Relaxed crystal structures

Ba2GdBiO6 (P21/c), relaxed in PBE:
{"group": "P2_1/n", "cell": {"a": 6.187, "b": 6.16, "c": 8.695, "beta": 89.78}, "sites": [["Gd", "2a", 0, 0, 0], ["Bi", "2d", 0, 0, 0.5], ["Ba", "4e", 0.0054, 0.5109, 0.2509], ["O", "4e", -0.0653, -0.007, 0.2586], ["O", "4e", 0.2445, 0.2714, 0.0351], ["O", "4e", 0.2738, -0.242, 0.0353]]}

Cs5GdO4 (C2), relaxed in PBE:
{"group": "C2", "cell": {"a": 13.717, "b": 6.841, "c": 7.646, "beta": 123.83}, "sites": [["Gd", "2a", 0, 0, 0], ["Cs", "2b", 0, 0.9552, 0.5], ["Cs", "4c", 0.1661, 0.5777, -0.0137], ["Cs", "4c", 0.3498, 0.918, 0.5486], ["O", "4c", 0.1128, 0.8057, 0.2725], ["O", "4c", 0.9049, 0.1754, 0.0995]]}

Cs5GdO4 (Cm), relaxed in PBE:
{"group": "Cm", "cell": {"a": 7.389, "b": 12.244, "c": 7.575, "beta": 117.93}, "sites": [["Cs", "2a", 0, 0, 0], ["Cs", "4b", 0.0724, 0.3417, 0.1163], ["Cs", "4b", 0.0994, 0.1661, 0.5686], ["Gd", "2a", 0.4943, 0, 0.4945], ["O", "2a", 0.5267, 0, 0.7962], ["O", "2a", 0.7831, 0, 0.474], ["O", "4b", 0.3105, 0.1404, 0.3204]]}

Cs5GdO3Te (Cm), relaxed in PBE:
{"group": "Cm", "cell": {"a": 8.626, "b": 13.267, "c": 6.919, "beta": 102.14}, "sites": [["Gd", "2a", 0, 0, 0], ["Te", "2a", 0.3659, 0, 0.0192], ["O", "2a", -0.0675, 0, 0.2808], ["O", "4b", 0.9071, 0.1279, 0.8249], ["Cs", "2a", 0.6886, 0, 0.5217], ["Cs", "4b", 0.1059, 0.1479, 0.5467], ["Cs", "4b", 0.6872, 0.2032, 0.0345]]}

Cs5GdO4 (R3), relaxed in PBE:
{"group": "R3", "cell": {"a": 7.167, "c": 20.582}, "sites": [["Gd", "3a", 0, 0, 0], ["O", "3a", 0, 0, 0.1055], ["O", "9b", 0.2776, -0.0133, 0.9572], ["Cs", "3a", 0, 0, 0.3615], ["Cs", "3a", 0, 0, 0.6895], ["Cs", "9b", 0.6269, -0.0118, 0.8667]]}
